Relaxed structures from a DFT study of these cases:
- bulk tetragonal (P4mm) BaTiO3; stress-free
- bulk fcc Pd; stress-free
- a shorted capacitor of tetragonal (P4mm) BaTiO3 (001) between Pd(001) electrodes; 17 cation planes thick, ending in TiO2, fcc Pd strained to fit the film, abrupt single-domain model

They can include metastable forms, forms that only their symmetry keeps from distorting, and reference structures, such as a clean host or a free molecule. Many lattices were held, and may come from another functional. Learned potentials proposed many of the starting structures, and made any amorphous part.

A periodic stack of film and electrode (8 Ba, 26 O, 10 Pd and 9 Ti atoms), relaxed in r2SCAN+rVV10 with its third lattice vector free:
53
Lattice="3.9652 0 0 0 3.9652 0 0 0 44.0759" pbc="T T T"
O 1.983 0 1.937
O 0 1.983 1.937
Ti 1.983 1.983 2.046
O 1.983 1.983 3.914
Ba 0 0 3.998
O 1.983 0 5.973
O 0 1.983 5.973
Ti 1.983 1.983 6.08
O 1.983 1.983 7.948
Ba 0 0 8.032
O 1.983 0 10.005
O 0 1.983 10.005
Ti 1.983 1.983 10.11
O 1.983 1.983 11.979
Ba 0 0 12.065
O 1.983 0 14.039
O 0 1.983 14.039
Ti 1.983 1.983 14.144
O 1.983 1.983 16.014
Ba 0 0 16.101
O 1.983 0 18.077
O 0 1.983 18.077
Ti 1.983 1.983 18.182
Ba 0 0 20.138
O 1.983 1.983 20.053
O 1.983 0 22.11
O 0 1.983 22.11
Ti 1.983 1.983 22.214
O 1.983 1.983 24.088
Ba 0 0 24.168
O 1.983 0 26.13
O 0 1.983 26.13
Ti 1.983 1.983 26.224
O 1.983 1.983 28.115
Ba 0 0 28.195
O 1.983 0 30.076
O 0 1.983 30.076
Ti 1.983 1.983 30.17
Pd 1.983 0 32.217
Pd 0 1.983 32.217
Pd 0 0 34.158
Pd 1.983 1.983 34.158
Pd 1.983 0 36.054
Pd 0 1.983 36.054
Pd 1.983 1.983 37.946
Pd 0 0 37.952
Pd 1.983 0 39.89
Pd 0 1.983 39.89
O 1.983 0 42.017
O 0 1.983 42.017
Ti 1.983 1.983 42.092
Ba 0 0 44.025
O 1.983 1.983 43.955
